Relaxed structures: Fm-3m Ag(110) on P42/mnm IrO2(110)

5 cells of Ag(110) on 3 of IrO2(110), with [1-11] along [1-11]; the film is strained by +3.9% and −2.1% in the plane and −1.0% along its normal. The learned potential PET-MAD placed the film on the substrate, for up to three pairs of terminations. DFT then relaxed up to 6 Å on each side of the interface, with the rest of the substrate held and the rest of the film rigid, and the same atoms of each slab alone.

The interface (Ag40Ir24O48), relaxed in r2SCAN+rVV10:
112
Lattice="3.1588 6.3217 0 -6.3177 6.3217 0 0 0 38.4" pbc="T T F"
O 0 0.019 7.597
O -3.159 6.34 7.597
O 0 6.34 7.597
O -1.579 1.975 8.71
O -1.579 4.38 8.704
O 1.58 4.38 8.704
Ir -4.738 6.339 8.744
Ir -1.579 6.339 8.744
Ir 1.58 6.339 8.744
O -4.738 8.297 8.71
O -1.579 8.297 8.71
O -1.579 10.702 8.704
Ir -3.159 3.179 8.83
Ir 0 3.179 8.83
Ir -3.159 9.5 8.83
O -0.001 0.012 9.996
O -3.159 6.334 9.996
O -0.001 6.334 9.996
O 0 3.142 10.747
O -3.159 9.464 10.747
O 0 9.464 10.747
Ir -1.58 3.159 11.945
Ir 1.579 3.159 11.945
O -4.738 5.105 11.933
O -1.579 5.105 11.933
O 1.58 5.105 11.933
Ir -3.158 6.32 11.94
Ir 0 6.32 11.94
O -4.739 7.533 11.942
O -1.58 7.533 11.942
O 1.579 7.533 11.942
Ir -1.58 9.48 11.945
Ir -3.158 12.642 11.94
O -3.159 3.161 13.165
O 0 3.161 13.165
O -3.159 9.483 13.165
O 0 0 13.908
O -3.159 6.322 13.908
O 0 6.322 13.908
O -1.579 1.947 15.118
Ir 0 3.159 15.123
O -1.579 4.371 15.124
O 1.579 4.371 15.122
Ir -4.739 6.322 15.122
Ir -1.579 6.319 15.122
Ir 1.58 6.32 15.117
O -4.739 8.269 15.12
O -1.581 8.269 15.121
Ir -3.16 9.481 15.123
Ir 0.001 9.48 15.123
O -1.578 10.693 15.125
O -3.159 6.322 16.333
O 0.002 6.34 16.316
O -3.16 12.63 16.314
O 0.001 3.152 17.075
O -3.168 9.48 17.072
O 0.009 9.464 17.071
Ir -1.565 3.131 18.295
Ir 1.568 3.169 18.297
O -1.572 5.086 18.326
O 1.579 5.101 18.347
Ir -3.158 6.311 18.337
Ir 0.002 6.317 18.332
O -4.745 7.536 18.338
Ir -1.58 9.471 18.272
Ir -3.157 12.626 18.334
O -4.744 5.099 18.357
O -1.573 7.522 18.361
O 1.584 7.52 18.354
O -3.169 9.478 19.525
O 0.009 9.457 19.52
O 0.001 3.163 19.554
Ag -2.468 4.931 20.789
Ag -3.879 7.662 20.81
Ag -0.291 0.505 20.945
Ag 0.279 5.662 20.928
Ag -1.565 9.418 21.248
Ag 0 3.084 22.095
Ag 0.68 8.141 22.288
Ag -3.838 10.664 22.287
Ag -4.506 5.623 22.475
Ag -1.822 6.908 22.478
Ag -2.196 4.306 23.655
Ag -4.136 8.198 23.683
Ag -0.345 0.6 23.764
Ag 0.33 5.574 23.751
Ag -1.586 9.419 23.904
Ag -0.013 3.093 25.128
Ag -4.428 5.642 25.239
Ag -1.904 6.858 25.238
Ag 0.631 8.138 25.186
Ag -3.81 10.688 25.19
Ag -0.326 0.562 26.641
Ag -2.221 4.355 26.641
Ag 0.306 5.619 26.641
Ag -4.116 8.148 26.641
Ag -1.589 9.412 26.641
Ag -0.007 3.093 28.038
Ag -4.429 5.622 28.038
Ag -1.902 6.886 28.038
Ag 0.625 8.15 28.038
Ag -3.797 10.679 28.038
Ag -0.328 0.562 29.541
Ag -2.223 4.355 29.541
Ag 0.304 5.619 29.541
Ag -4.118 8.148 29.541
Ag -1.591 9.412 29.541
Ag -0.013 3.09 30.817
Ag -4.436 5.619 30.817
Ag -1.909 6.883 30.817
Ag 0.618 8.148 30.817
Ag -3.804 10.676 30.817

The strained slab of Fm-3m Ag(110) alone (Ag40), relaxed in r2SCAN+rVV10:
40
Lattice="3.1588 6.3217 0 -6.3177 6.3217 0 0 0 23.04" pbc="T T F"
Ag -0.325 0.559 6.626
Ag -2.22 4.353 6.627
Ag 0.306 5.619 6.627
Ag -4.116 8.145 6.626
Ag -1.587 9.41 6.628
Ag -0.007 3.088 7.902
Ag -4.43 5.616 7.903
Ag -1.904 6.881 7.904
Ag 0.624 8.146 7.902
Ag -3.799 10.674 7.902
Ag -0.324 0.558 9.41
Ag -2.219 4.35 9.411
Ag 0.308 5.614 9.41
Ag -4.115 8.145 9.41
Ag -1.587 9.408 9.411
Ag -0.009 3.085 10.8
Ag -4.432 5.614 10.799
Ag -1.904 6.877 10.799
Ag 0.622 8.141 10.799
Ag -3.801 10.672 10.799
Ag -0.326 0.555 12.238
Ag -2.221 4.348 12.238
Ag 0.306 5.612 12.238
Ag -4.117 8.141 12.238
Ag -1.589 9.406 12.238
Ag -0.007 3.086 13.634
Ag -4.429 5.615 13.634
Ag -1.902 6.879 13.634
Ag 0.625 8.143 13.634
Ag -3.798 10.672 13.634
Ag -0.328 0.555 15.137
Ag -2.223 4.348 15.137
Ag 0.304 5.613 15.137
Ag -4.118 8.141 15.137
Ag -1.591 9.406 15.137
Ag -0.014 3.084 16.414
Ag -4.436 5.612 16.414
Ag -1.909 6.877 16.414
Ag 0.618 8.141 16.414
Ag -3.804 10.67 16.414
